Relaxed structures from a DFT study of the fcc Ir(111) / 12.1 B atoms per nm² / fcc Ir(111) junction

They can include metastable forms and reference structures, such as a clean host or a free molecule. Learned potentials proposed many of the starting structures, and made any amorphous part.

The stack (B7Ir90), relaxed in r2SCAN under constraints:
97
Lattice="8.1564 0 0 -4.0782 7.0637 0 0 0 34" pbc="T T F"
Ir 0 1.57 6.5
Ir 2.719 1.57 6.5
Ir 5.438 1.57 6.5
Ir -1.359 3.924 6.5
Ir 1.359 3.924 6.5
Ir 4.078 3.924 6.5
Ir -2.719 6.279 6.5
Ir 0 6.279 6.5
Ir 2.719 6.279 6.5
Ir 1.359 0.785 8.72
Ir 4.078 0.785 8.72
Ir 6.797 0.785 8.72
Ir 0 3.139 8.72
Ir 2.719 3.139 8.72
Ir 5.438 3.139 8.72
Ir -1.359 5.494 8.72
Ir 1.359 5.494 8.72
Ir 4.078 5.494 8.72
Ir -0.001 0 10.946
Ir 2.711 0.002 10.915
Ir 5.439 0.002 10.912
Ir -1.358 2.353 10.914
Ir 1.356 2.352 10.946
Ir 4.073 2.354 10.913
Ir -0.001 4.706 10.912
Ir 2.719 4.707 10.914
Ir 5.433 4.71 10.913
Ir 2.725 1.562 13.133
Ir 5.434 1.567 13.108
Ir -1.362 3.923 13.108
Ir 1.352 3.939 13.136
Ir 4.075 3.923 13.111
Ir -2.712 6.27 13.133
Ir -0.004 6.277 13.105
Ir 2.699 6.272 13.137
Ir -0.012 1.573 13.152
Ir 1.363 0.778 15.448
Ir 4.107 0.753 15.418
Ir 6.773 0.769 15.428
Ir 2.711 3.144 15.438
Ir 5.448 3.131 15.422
Ir -0.002 3.161 15.429
Ir -1.319 5.481 15.418
Ir 1.338 5.502 15.404
Ir 4.067 5.492 15.438
B 8.106 0.018 16.904
B -1.321 2.329 16.904
B 4.086 2.299 16.894
B 1.317 2.384 16.904
B -2.668 4.729 16.895
B 2.606 4.772 16.904
B -1.29 7.022 16.899
Ir 1.364 0.778 18.343
Ir 4.114 0.753 18.347
Ir 2.712 3.145 18.343
Ir 5.444 3.133 18.344
Ir -1.316 5.475 18.348
Ir 4.067 5.492 18.343
Ir 6.762 0.763 18.355
Ir -0.002 3.172 18.357
Ir 1.317 5.513 18.362
Ir -1.355 2.348 20.649
Ir 1.36 2.349 20.645
Ir 4.078 2.349 20.645
Ir -2.717 4.708 20.644
Ir 0.006 4.704 20.631
Ir 2.717 4.707 20.645
Ir -4.076 7.06 20.644
Ir -1.358 7.06 20.648
Ir 1.363 7.057 20.63
Ir 0.001 1.564 22.849
Ir 2.72 1.565 22.845
Ir 5.439 1.564 22.844
Ir -1.358 3.919 22.844
Ir 4.078 3.921 22.839
Ir -2.718 6.275 22.844
Ir 1.36 3.919 22.851
Ir 0 6.274 22.854
Ir 2.719 6.274 22.852
Ir 1.358 0.779 25.049
Ir 4.077 0.779 25.049
Ir 6.796 0.779 25.049
Ir -0.001 3.133 25.049
Ir 2.718 3.133 25.049
Ir 5.437 3.133 25.049
Ir -1.36 5.488 25.049
Ir 1.358 5.488 25.049
Ir 4.077 5.488 25.049
Ir 1.358 2.348 27.268
Ir 4.077 2.348 27.268
Ir 6.796 2.348 27.268
Ir -0.001 4.703 27.268
Ir 2.718 4.703 27.268
Ir 5.437 4.703 27.268
Ir -1.36 7.058 27.268
Ir 1.358 7.058 27.268
Ir 4.077 7.058 27.268

The stack (B7Ir90), relaxed in r2SCAN under constraints:
97
Lattice="8.1564 0 0 -4.0782 7.0637 0 0 0 34" pbc="T T F"
Ir 0 1.57 6.5
Ir 2.719 1.57 6.5
Ir 5.438 1.57 6.5
Ir -1.359 3.924 6.5
Ir 1.359 3.924 6.5
Ir 4.078 3.924 6.5
Ir -2.719 6.279 6.5
Ir 0 6.279 6.5
Ir 2.719 6.279 6.5
Ir 1.359 0.785 8.72
Ir 4.078 0.785 8.72
Ir 6.797 0.785 8.72
Ir 0 3.139 8.72
Ir 2.719 3.139 8.72
Ir 5.438 3.139 8.72
Ir -1.359 5.494 8.72
Ir 1.359 5.494 8.72
Ir 4.078 5.494 8.72
Ir 0 0.002 10.926
Ir -1.36 2.355 10.92
Ir 1.357 2.352 10.925
Ir 4.083 2.355 10.925
Ir -2.717 4.71 10.926
Ir -0.005 4.706 10.932
Ir 2.72 4.707 10.905
Ir -1.359 7.062 10.925
Ir 1.359 7.061 10.904
Ir 5.435 1.55 13.12
Ir 0.003 1.568 13.145
Ir 2.72 1.568 13.127
Ir -1.36 3.922 13.141
Ir 1.366 3.926 13.116
Ir 4.068 3.924 13.121
Ir -2.719 6.285 13.123
Ir 0.001 6.277 13.126
Ir 2.713 6.266 13.104
Ir 1.35 0.835 15.416
Ir 4.096 0.819 15.417
Ir 6.802 0.818 15.408
Ir -0.007 3.135 15.425
Ir 5.424 3.116 15.409
Ir 2.741 3.155 15.412
Ir -1.353 5.502 15.431
Ir 1.358 5.502 15.425
Ir 4.068 5.502 15.413
B 2.744 1.611 16.883
B -1.358 2.353 16.883
B 1.367 3.88 16.883
B 5.414 4.575 16.883
B 0.001 6.34 16.883
B 2.724 6.34 16.883
B -2.739 6.416 16.883
Ir 1.35 0.836 18.35
Ir 4.095 0.819 18.35
Ir -0.007 3.135 18.341
Ir -1.353 5.502 18.335
Ir 1.358 5.503 18.341
Ir 6.802 0.818 18.358
Ir 5.424 3.116 18.357
Ir 2.74 3.155 18.354
Ir 4.067 5.502 18.353
Ir 0.002 1.569 20.621
Ir 2.72 1.569 20.64
Ir 5.434 1.551 20.646
Ir -1.36 3.923 20.625
Ir 4.068 3.925 20.646
Ir -2.719 6.286 20.643
Ir 0 6.278 20.64
Ir 1.365 3.927 20.651
Ir 2.713 6.267 20.662
Ir 0 0.003 22.84
Ir 2.718 0 22.841
Ir -1.361 2.357 22.846
Ir 1.357 2.353 22.842
Ir 4.083 2.356 22.842
Ir -2.717 4.711 22.841
Ir -0.005 4.708 22.834
Ir 2.72 4.708 22.861
Ir 1.359 7.062 22.863
Ir 1.359 0.787 25.046
Ir 4.078 0.787 25.046
Ir 6.796 0.787 25.046
Ir -0.001 3.141 25.046
Ir 2.718 3.141 25.046
Ir 5.437 3.141 25.046
Ir -1.36 5.496 25.046
Ir 1.359 5.496 25.046
Ir 4.078 5.496 25.046
Ir -0.001 1.572 27.266
Ir 2.718 1.572 27.266
Ir 5.437 1.572 27.266
Ir -1.36 3.926 27.266
Ir 1.359 3.926 27.266
Ir 4.078 3.926 27.266
Ir -2.719 6.281 27.266
Ir -0.001 6.281 27.266
Ir 2.718 6.281 27.266

The stack (B7Ir90), relaxed in r2SCAN under constraints:
97
Lattice="8.1564 0 0 -4.0782 7.0637 0 0 0 34" pbc="T T F"
Ir 0 1.57 6.5
Ir 2.719 1.57 6.5
Ir 5.438 1.57 6.5
Ir -1.359 3.924 6.5
Ir 1.359 3.924 6.5
Ir 4.078 3.924 6.5
Ir -2.719 6.279 6.5
Ir 0 6.279 6.5
Ir 2.719 6.279 6.5
Ir 1.359 0.785 8.72
Ir 4.078 0.785 8.72
Ir 6.797 0.785 8.72
Ir 0 3.139 8.72
Ir 2.719 3.139 8.72
Ir 5.438 3.139 8.72
Ir -1.359 5.494 8.72
Ir 1.359 5.494 8.72
Ir 4.078 5.494 8.72
Ir 1.357 2.354 10.915
Ir 4.076 2.352 10.924
Ir 6.796 2.353 10.924
Ir -0.003 4.708 10.923
Ir 2.716 4.708 10.924
Ir 5.435 4.709 10.93
Ir -1.361 7.062 10.917
Ir 1.358 7.062 10.919
Ir 4.076 7.062 10.917
Ir -0.002 1.564 13.138
Ir 2.714 1.564 13.138
Ir 5.434 1.564 13.119
Ir -1.361 3.923 13.124
Ir 1.356 3.923 13.12
Ir 4.072 3.923 13.124
Ir -2.722 6.28 13.124
Ir -0.002 6.277 13.124
Ir 2.715 6.277 13.124
Ir 1.358 0.832 15.406
Ir 4.045 0.804 15.412
Ir 6.827 0.806 15.413
Ir 0.004 3.094 15.421
Ir 2.707 3.094 15.421
Ir 5.434 3.133 15.424
Ir -1.367 5.504 15.425
Ir 1.357 5.488 15.425
Ir 4.079 5.505 15.426
B 5.434 1.526 16.864
B 1.354 3.845 16.87
B -1.321 3.892 16.874
B 4.029 3.892 16.874
B -0.011 6.332 16.864
B 2.722 6.333 16.864
B -2.723 6.409 16.865
Ir 4.053 0.799 18.339
Ir 6.816 0.8 18.34
Ir 5.433 3.128 18.346
Ir -1.366 5.505 18.331
Ir 1.357 5.489 18.32
Ir 4.078 5.505 18.331
Ir 1.356 0.809 18.364
Ir 0.006 3.101 18.351
Ir 2.703 3.1 18.35
Ir 0.009 0.016 20.632
Ir 2.703 0.016 20.633
Ir 5.434 0.014 20.617
Ir -0.004 4.702 20.635
Ir 2.716 4.701 20.635
Ir -1.362 2.358 20.66
Ir 1.356 2.359 20.663
Ir 4.074 2.358 20.66
Ir 5.434 4.713 20.657
Ir -0.003 6.283 22.823
Ir 2.713 6.282 22.822
Ir -0.009 1.572 22.857
Ir 2.716 1.571 22.857
Ir 5.432 1.57 22.855
Ir -1.363 3.931 22.855
Ir 1.355 3.934 22.854
Ir 4.073 3.931 22.855
Ir -2.723 6.28 22.854
Ir 1.353 0.787 25.048
Ir 4.072 0.787 25.048
Ir 6.791 0.787 25.048
Ir -0.006 3.142 25.048
Ir 2.713 3.142 25.048
Ir 5.431 3.142 25.048
Ir -1.366 5.496 25.048
Ir 1.353 5.496 25.048
Ir 4.072 5.496 25.048
Ir 2.713 0.003 27.268
Ir 5.431 0.003 27.268
Ir 8.15 0.003 27.268
Ir 1.353 2.357 27.268
Ir 4.072 2.357 27.268
Ir 6.791 2.357 27.268
Ir -0.006 4.712 27.268
Ir 2.713 4.712 27.268
Ir 5.431 4.712 27.268

The stack (B7Ir89), relaxed in r2SCAN under constraints:
96
Lattice="8.1564 0 0 -4.0782 7.0637 0 0 0 34" pbc="T T F"
Ir 0 1.57 6.5
Ir 2.719 1.57 6.5
Ir 5.438 1.57 6.5
Ir -1.359 3.924 6.5
Ir 1.359 3.924 6.5
Ir 4.078 3.924 6.5
Ir -2.719 6.279 6.5
Ir 0 6.279 6.5
Ir 2.719 6.279 6.5
Ir 1.359 0.785 8.72
Ir 4.078 0.785 8.72
Ir 6.797 0.785 8.72
Ir 0 3.139 8.72
Ir 2.719 3.139 8.72
Ir 5.438 3.139 8.72
Ir -1.359 5.494 8.72
Ir 1.359 5.494 8.72
Ir 4.078 5.494 8.72
Ir 1.357 2.353 10.923
Ir 4.076 2.353 10.923
Ir 6.793 2.355 10.922
Ir 0.004 4.712 10.911
Ir 2.712 4.71 10.919
Ir 5.436 4.709 10.922
Ir -1.361 7.062 10.919
Ir 1.357 7.057 10.91
Ir 4.076 7.062 10.923
Ir -0.006 1.569 13.143
Ir 2.718 1.568 13.121
Ir 5.434 1.57 13.117
Ir -1.363 3.923 13.117
Ir 1.355 3.923 13.127
Ir 4.076 3.922 13.123
Ir -2.721 6.276 13.121
Ir -0.002 6.277 13.146
Ir 2.715 6.278 13.128
Ir 4.086 0.745 15.408
Ir 1.331 0.797 15.398
Ir 6.813 0.803 15.413
Ir -0.011 3.112 15.414
Ir 2.716 3.141 15.419
Ir -1.322 5.503 15.407
Ir 1.326 5.511 15.417
Ir 4.072 5.491 15.418
Ir 5.439 3.137 15.46
B 2.717 1.516 16.848
B -2.676 6.301 16.847
B 5.436 1.626 16.892
B -1.412 3.894 16.893
B 1.304 3.937 16.87
B 4.198 3.852 16.938
B 2.677 6.316 16.869
Ir 1.322 0.803 18.29
Ir 4.093 0.771 18.269
Ir 6.79 0.856 18.269
Ir -0.068 3.105 18.27
Ir 2.757 3.13 18.265
Ir -1.342 5.486 18.27
Ir 1.321 5.513 18.292
Ir 4.102 5.463 18.265
Ir -0.034 1.586 20.499
Ir 2.726 1.582 20.523
Ir 5.42 1.601 20.509
Ir -1.398 3.919 20.51
Ir 1.348 3.938 20.527
Ir 4.089 3.915 20.511
Ir -2.728 6.263 20.523
Ir 0.001 6.275 20.507
Ir 2.699 6.276 20.528
Ir 2.709 0.004 22.728
Ir 5.428 0.007 22.739
Ir 8.145 0.002 22.725
Ir 1.35 2.359 22.725
Ir 4.066 2.358 22.729
Ir 6.787 2.359 22.729
Ir -0.013 4.711 22.74
Ir 2.707 4.713 22.737
Ir 5.428 4.715 22.731
Ir 1.351 0.79 24.929
Ir 4.07 0.79 24.929
Ir 6.788 0.79 24.929
Ir -0.009 3.144 24.929
Ir 2.71 3.144 24.929
Ir 5.429 3.144 24.929
Ir -1.368 5.499 24.929
Ir 1.351 5.499 24.929
Ir 4.07 5.499 24.929
Ir -0.009 1.575 27.149
Ir 2.71 1.575 27.149
Ir 5.429 1.575 27.149
Ir -1.368 3.929 27.149
Ir 1.351 3.929 27.149
Ir 4.07 3.929 27.149
Ir -2.727 6.284 27.149
Ir -0.009 6.284 27.149
Ir 2.71 6.284 27.149

One of the parted halves (B3Ir46), relaxed in r2SCAN with the first 18 atoms held:
49
Lattice="8.1564 0 0 -4.0782 7.0637 0 0 0 34" pbc="T T F"
Ir 0 1.57 6.5
Ir 2.719 1.57 6.5
Ir 5.438 1.57 6.5
Ir -1.359 3.924 6.5
Ir 1.359 3.924 6.5
Ir 4.078 3.924 6.5
Ir -2.719 6.279 6.5
Ir 0 6.279 6.5
Ir 2.719 6.279 6.5
Ir 1.359 0.785 8.72
Ir 4.078 0.785 8.72
Ir 6.797 0.785 8.72
Ir 0 3.139 8.72
Ir 2.719 3.139 8.72
Ir 5.438 3.139 8.72
Ir -1.359 5.494 8.72
Ir 1.359 5.494 8.72
Ir 4.078 5.494 8.72
Ir -0.003 0.004 10.922
Ir 2.72 0.005 10.922
Ir -1.356 2.349 10.922
Ir 4.073 2.35 10.923
Ir 1.358 2.354 10.911
Ir -2.719 4.709 10.924
Ir 0.005 4.708 10.923
Ir 2.712 4.706 10.923
Ir 1.358 7.063 10.937
Ir 5.436 1.561 13.144
Ir -1.361 3.923 13.118
Ir 4.077 3.923 13.119
Ir -2.72 6.277 13.117
Ir 0.005 6.281 13.144
Ir 2.71 6.281 13.144
Ir -0.024 1.556 13.153
Ir 2.737 1.557 13.154
Ir 1.358 3.946 13.154
Ir 1.355 0.809 15.291
Ir 0.019 3.123 15.292
Ir 2.692 3.124 15.291
Ir 3.991 0.828 15.41
Ir 6.876 0.83 15.41
Ir 5.434 3.196 15.39
Ir 1.353 5.396 15.41
Ir -1.414 5.462 15.389
Ir 4.126 5.462 15.39
B 5.433 1.761 16.76
B -0.175 6.178 16.761
B 2.882 6.177 16.76
Ir 1.354 7.06 17.664

One of the parted halves (B4Ir44), relaxed in r2SCAN with the first 18 atoms held:
48
Lattice="8.1564 0 0 -4.0782 7.0637 0 0 0 34" pbc="T T F"
Ir 1.359 0.785 25.028
Ir 4.078 0.785 25.028
Ir 6.797 0.785 25.028
Ir 0 3.139 25.028
Ir 2.719 3.139 25.028
Ir 5.437 3.139 25.028
Ir -1.36 5.494 25.028
Ir 1.359 5.494 25.028
Ir 4.078 5.494 25.028
Ir 0 1.569 27.248
Ir 2.719 1.569 27.248
Ir 5.437 1.569 27.248
Ir -1.36 3.924 27.248
Ir 1.359 3.924 27.248
Ir 4.078 3.924 27.248
Ir -2.719 6.278 27.248
Ir 0 6.278 27.248
Ir 2.719 6.278 27.248
B 2.79 1.823 17.301
B 6.037 0.441 17.845
B 4.778 4.426 17.77
B -0.616 1.32 17.932
Ir 3.672 6.17 18.079
Ir 5.792 2.724 18.284
Ir 2.96 3.518 18.319
Ir 4.078 0.715 18.403
Ir 1.377 0.898 18.393
Ir -1.602 5.4 18.377
Ir 1.195 5.542 18.397
Ir 0.117 3.231 18.459
Ir 5.419 1.534 20.642
Ir 0.004 1.575 20.623
Ir 2.729 1.602 20.615
Ir -1.377 3.904 20.583
Ir 1.43 3.939 20.596
Ir -2.75 6.288 20.604
Ir -0.045 6.27 20.604
Ir 2.733 6.289 20.634
Ir 4.102 3.903 20.676
Ir 8.155 0 22.815
Ir 4.078 2.346 22.85
Ir -1.362 2.357 22.82
Ir 1.361 2.363 22.837
Ir -2.709 4.705 22.824
Ir -0.007 4.699 22.829
Ir 2.727 4.71 22.84
Ir 1.359 7.047 22.82
Ir -1.362 7.062 22.821

One of the parted halves (B7Ir54), relaxed in r2SCAN with the first 18 atoms held:
61
Lattice="8.1564 0 0 -4.0782 7.0637 0 0 0 34" pbc="T T F"
Ir 0 1.57 6.5
Ir 2.719 1.57 6.5
Ir 5.438 1.57 6.5
Ir -1.359 3.924 6.5
Ir 1.359 3.924 6.5
Ir 4.078 3.924 6.5
Ir -2.719 6.279 6.5
Ir 0 6.279 6.5
Ir 2.719 6.279 6.5
Ir 1.359 0.785 8.72
Ir 4.078 0.785 8.72
Ir 6.797 0.785 8.72
Ir 0 3.139 8.72
Ir 2.719 3.139 8.72
Ir 5.438 3.139 8.72
Ir -1.359 5.494 8.72
Ir 1.359 5.494 8.72
Ir 4.078 5.494 8.72
Ir 2.716 0 10.925
Ir 5.439 0 10.925
Ir 1.358 2.353 10.923
Ir 4.077 2.351 10.925
Ir 6.796 2.353 10.922
Ir -2.717 4.709 10.926
Ir -0.001 4.705 10.925
Ir 2.716 4.709 10.925
Ir 4.077 7.063 10.923
Ir -0.002 1.567 13.143
Ir 2.712 1.565 13.129
Ir 5.44 1.566 13.128
Ir -1.358 3.918 13.129
Ir 1.353 3.919 13.129
Ir 4.076 3.922 13.112
Ir -2.722 6.281 13.129
Ir -0.002 6.276 13.109
Ir 2.718 6.281 13.128
Ir 1.334 0.8 15.412
Ir 4.079 0.787 15.4
Ir 6.825 0.8 15.409
Ir 0.001 3.109 15.411
Ir 2.744 3.153 15.392
Ir 5.416 3.151 15.393
Ir -1.36 5.492 15.399
Ir 1.362 5.492 15.4
Ir 4.079 5.467 15.392
B 2.707 1.601 16.926
B 5.451 1.601 16.927
B -1.379 3.899 16.926
B 1.38 3.899 16.927
B -2.749 6.274 16.927
B 2.753 6.273 16.927
B 0.002 6.279 16.954
Ir 1.341 0.795 18.302
Ir 6.806 0.791 18.304
Ir -0.001 3.119 18.303
Ir 2.722 3.142 18.336
Ir 5.428 3.145 18.333
Ir 4.078 5.484 18.333
Ir 4.076 0.807 18.371
Ir -1.38 5.483 18.369
Ir 1.377 5.481 18.372

One of the parted halves (Ir36), relaxed in r2SCAN with the first 18 atoms held:
36
Lattice="8.1564 0 0 -4.0782 7.0637 0 0 0 34" pbc="T T F"
Ir 1.359 0.785 25.028
Ir 4.078 0.785 25.028
Ir 6.797 0.785 25.028
Ir 0 3.139 25.028
Ir 2.719 3.139 25.028
Ir 5.437 3.139 25.028
Ir -1.36 5.494 25.028
Ir 1.359 5.494 25.028
Ir 4.078 5.494 25.028
Ir 0 1.569 27.248
Ir 2.719 1.569 27.248
Ir 5.437 1.569 27.248
Ir -1.36 3.924 27.248
Ir 1.359 3.924 27.248
Ir 4.078 3.924 27.248
Ir -2.719 6.278 27.248
Ir 0 6.278 27.248
Ir 2.719 6.278 27.248
Ir -0.008 1.567 20.666
Ir 2.71 1.566 20.666
Ir 5.43 1.566 20.666
Ir -1.368 3.921 20.666
Ir 1.352 3.921 20.666
Ir 4.07 3.922 20.666
Ir -2.726 6.275 20.666
Ir -0.008 6.276 20.666
Ir 2.71 6.275 20.666
Ir 1.354 2.352 22.843
Ir 4.073 2.352 22.843
Ir 6.791 2.353 22.843
Ir -0.005 4.707 22.843
Ir 2.713 4.707 22.843
Ir 5.432 4.707 22.843
Ir -1.365 7.061 22.843
Ir 1.354 7.061 22.843
Ir 4.073 7.062 22.843

One of the parted halves (BIr36), relaxed in r2SCAN with the first 18 atoms held:
37
Lattice="8.1564 0 0 -4.0782 7.0637 0 0 0 34" pbc="T T F"
Ir 0 1.57 6.5
Ir 2.719 1.57 6.5
Ir 5.438 1.57 6.5
Ir -1.359 3.924 6.5
Ir 1.359 3.924 6.5
Ir 4.078 3.924 6.5
Ir -2.719 6.279 6.5
Ir 0 6.279 6.5
Ir 2.719 6.279 6.5
Ir 1.359 0.785 8.72
Ir 4.078 0.785 8.72
Ir 6.797 0.785 8.72
Ir 0 3.139 8.72
Ir 2.719 3.139 8.72
Ir 5.438 3.139 8.72
Ir -1.359 5.494 8.72
Ir 1.359 5.494 8.72
Ir 4.078 5.494 8.72
Ir 2.724 0.007 10.905
Ir 5.427 0.006 10.904
Ir 1.368 2.356 10.906
Ir 4.076 2.353 10.894
Ir 6.784 2.356 10.905
Ir -0.003 4.708 10.901
Ir 2.719 4.697 10.904
Ir 5.433 4.697 10.904
Ir 4.076 7.063 10.9
Ir 2.637 1.522 13.146
Ir 5.514 1.522 13.147
Ir -0.003 1.578 13.089
Ir -1.335 3.939 13.075
Ir 1.328 3.942 13.076
Ir 4.075 4.016 13.146
Ir -0.001 6.243 13.075
Ir -2.713 6.272 13.089
Ir 2.707 6.272 13.087
B 4.076 2.354 14.262

One of the parted halves (B2Ir36), relaxed in r2SCAN with the first 18 atoms held:
38
Lattice="8.1564 0 0 -4.0782 7.0637 0 0 0 34" pbc="T T F"
Ir 0 1.57 6.5
Ir 2.719 1.57 6.5
Ir 5.438 1.57 6.5
Ir -1.359 3.924 6.5
Ir 1.359 3.924 6.5
Ir 4.078 3.924 6.5
Ir -2.719 6.279 6.5
Ir 0 6.279 6.5
Ir 2.719 6.279 6.5
Ir 1.359 0.785 8.72
Ir 4.078 0.785 8.72
Ir 6.797 0.785 8.72
Ir 0 3.139 8.72
Ir 2.719 3.139 8.72
Ir 5.438 3.139 8.72
Ir -1.359 5.494 8.72
Ir 1.359 5.494 8.72
Ir 4.078 5.494 8.72
Ir 2.716 0.011 10.908
Ir 5.437 0.01 10.907
Ir 1.368 2.345 10.908
Ir 6.784 2.344 10.908
Ir 4.076 2.352 10.897
Ir -0.004 4.706 10.893
Ir 2.728 4.702 10.907
Ir 5.423 4.701 10.908
Ir 4.076 7.061 10.888
Ir 2.665 1.537 13.137
Ir 5.486 1.537 13.138
Ir -1.334 3.937 13.084
Ir 1.326 3.939 13.085
Ir 4.075 3.98 13.138
Ir -0.003 6.24 13.085
Ir -0.003 1.656 13.156
Ir -2.644 6.231 13.156
Ir 2.635 6.229 13.156
B 4.076 2.352 14.288
B 4.074 7.059 14.285

One of the parted halves (B5Ir54), relaxed in r2SCAN with the first 18 atoms held:
59
Lattice="8.1564 0 0 -4.0782 7.0637 0 0 0 34" pbc="T T F"
Ir 1.359 0.785 25.028
Ir 4.078 0.785 25.028
Ir 6.797 0.785 25.028
Ir 0 3.139 25.028
Ir 2.719 3.139 25.028
Ir 5.437 3.139 25.028
Ir -1.36 5.494 25.028
Ir 1.359 5.494 25.028
Ir 4.078 5.494 25.028
Ir 0 1.569 27.248
Ir 2.719 1.569 27.248
Ir 5.437 1.569 27.248
Ir -1.36 3.924 27.248
Ir 1.359 3.924 27.248
Ir 4.078 3.924 27.248
Ir -2.719 6.278 27.248
Ir 0 6.278 27.248
Ir 2.719 6.278 27.248
Ir 6.808 0.79 15.521
Ir 0.008 3.11 15.548
Ir 5.404 3.136 15.546
Ir -1.356 5.504 15.545
Ir 1.327 5.503 15.522
Ir 4.077 5.462 15.523
Ir 1.362 0.837 15.653
Ir 4.015 0.761 15.658
Ir 2.755 3.082 15.658
B 5.427 1.55 16.921
B -1.367 3.917 16.895
B 1.369 3.922 16.919
B -2.734 6.285 16.92
B 2.713 6.272 16.877
Ir 1.358 0.826 18.365
Ir 4.028 0.759 18.367
Ir 6.83 0.789 18.372
Ir -0.005 3.099 18.379
Ir 2.751 3.108 18.367
Ir 5.4 3.148 18.38
Ir -1.337 5.508 18.38
Ir 1.326 5.516 18.37
Ir 4.062 5.452 18.371
Ir 0.002 1.559 20.612
Ir 2.712 1.565 20.587
Ir 5.434 1.561 20.617
Ir -1.366 3.919 20.622
Ir 1.355 3.923 20.616
Ir 4.062 3.916 20.613
Ir -2.729 6.274 20.616
Ir -0.005 6.285 20.612
Ir 2.713 6.274 20.619
Ir 1.356 2.354 22.826
Ir 4.076 2.351 22.826
Ir 6.795 2.354 22.826
Ir -0.006 4.707 22.825
Ir 2.715 4.707 22.826
Ir 5.435 4.704 22.825
Ir -1.364 7.06 22.826
Ir 1.356 7.061 22.826
Ir 4.076 7.061 22.826

One of the parted halves (B7Ir54), relaxed in r2SCAN with the first 18 atoms held:
61
Lattice="8.1564 0 0 -4.0782 7.0637 0 0 0 34" pbc="T T F"
Ir 1.359 0.785 25.028
Ir 4.078 0.785 25.028
Ir 6.797 0.785 25.028
Ir 0 3.139 25.028
Ir 2.719 3.139 25.028
Ir 5.437 3.139 25.028
Ir -1.36 5.494 25.028
Ir 1.359 5.494 25.028
Ir 4.078 5.494 25.028
Ir 0 1.569 27.248
Ir 2.719 1.569 27.248
Ir 5.437 1.569 27.248
Ir -1.36 3.924 27.248
Ir 1.359 3.924 27.248
Ir 4.078 3.924 27.248
Ir -2.719 6.278 27.248
Ir 0 6.278 27.248
Ir 2.719 6.278 27.248
Ir 1.343 0.797 15.447
Ir 4.078 0.809 15.378
Ir 6.809 0.793 15.447
Ir 0.001 3.121 15.446
Ir 2.724 3.144 15.414
Ir 5.431 3.147 15.417
Ir -1.377 5.485 15.38
Ir 1.38 5.484 15.378
Ir 4.081 5.486 15.417
B 2.71 1.602 16.822
B 5.452 1.604 16.823
B -1.377 3.902 16.823
B 1.382 3.901 16.822
B -2.747 6.277 16.823
B 0.005 6.282 16.796
B 2.755 6.275 16.823
Ir 1.336 0.802 18.337
Ir 4.08 0.789 18.349
Ir 6.826 0.802 18.34
Ir 0.002 3.111 18.337
Ir 1.363 5.494 18.349
Ir 2.744 3.155 18.358
Ir 5.417 3.154 18.357
Ir -1.359 5.495 18.35
Ir 4.08 5.47 18.357
Ir -0.002 1.569 20.606
Ir 2.712 1.567 20.62
Ir 5.44 1.568 20.621
Ir -1.358 3.92 20.62
Ir 1.353 3.921 20.62
Ir 4.076 3.923 20.637
Ir -2.722 6.283 20.62
Ir -0.001 6.279 20.639
Ir 2.718 6.283 20.621
Ir 2.715 0 22.823
Ir 5.439 0.001 22.824
Ir 8.155 0 22.826
Ir 1.357 2.354 22.826
Ir 4.077 2.351 22.823
Ir 6.796 2.354 22.826
Ir -2.718 4.71 22.823
Ir -0.002 4.706 22.823
Ir 2.715 4.71 22.823

One of the parted halves (BIr36), relaxed in r2SCAN with the first 18 atoms held:
37
Lattice="8.1564 0 0 -4.0782 7.0637 0 0 0 34" pbc="T T F"
Ir 0 1.57 6.5
Ir 2.719 1.57 6.5
Ir 5.438 1.57 6.5
Ir -1.359 3.924 6.5
Ir 1.359 3.924 6.5
Ir 4.078 3.924 6.5
Ir -2.719 6.279 6.5
Ir 0 6.279 6.5
Ir 2.719 6.279 6.5
Ir 1.359 0.785 8.72
Ir 4.078 0.785 8.72
Ir 6.797 0.785 8.72
Ir 0 3.139 8.72
Ir 2.719 3.139 8.72
Ir 5.438 3.139 8.72
Ir -1.359 5.494 8.72
Ir 1.359 5.494 8.72
Ir 4.078 5.494 8.72
Ir 2.714 0 10.901
Ir 1.363 2.364 10.906
Ir 4.066 2.362 10.904
Ir 6.793 2.355 10.899
Ir 0.007 4.712 10.906
Ir 2.715 4.71 10.894
Ir 5.424 4.712 10.904
Ir 1.358 7.054 10.904
Ir 4.072 7.054 10.904
Ir 2.715 1.536 13.075
Ir 0.003 1.565 13.089
Ir 5.423 1.565 13.088
Ir -1.365 3.934 13.089
Ir 1.274 3.879 13.145
Ir 4.152 3.878 13.146
Ir -2.697 6.295 13.075
Ir -0.034 6.299 13.075
Ir 2.713 6.372 13.146
B 2.714 4.71 14.262
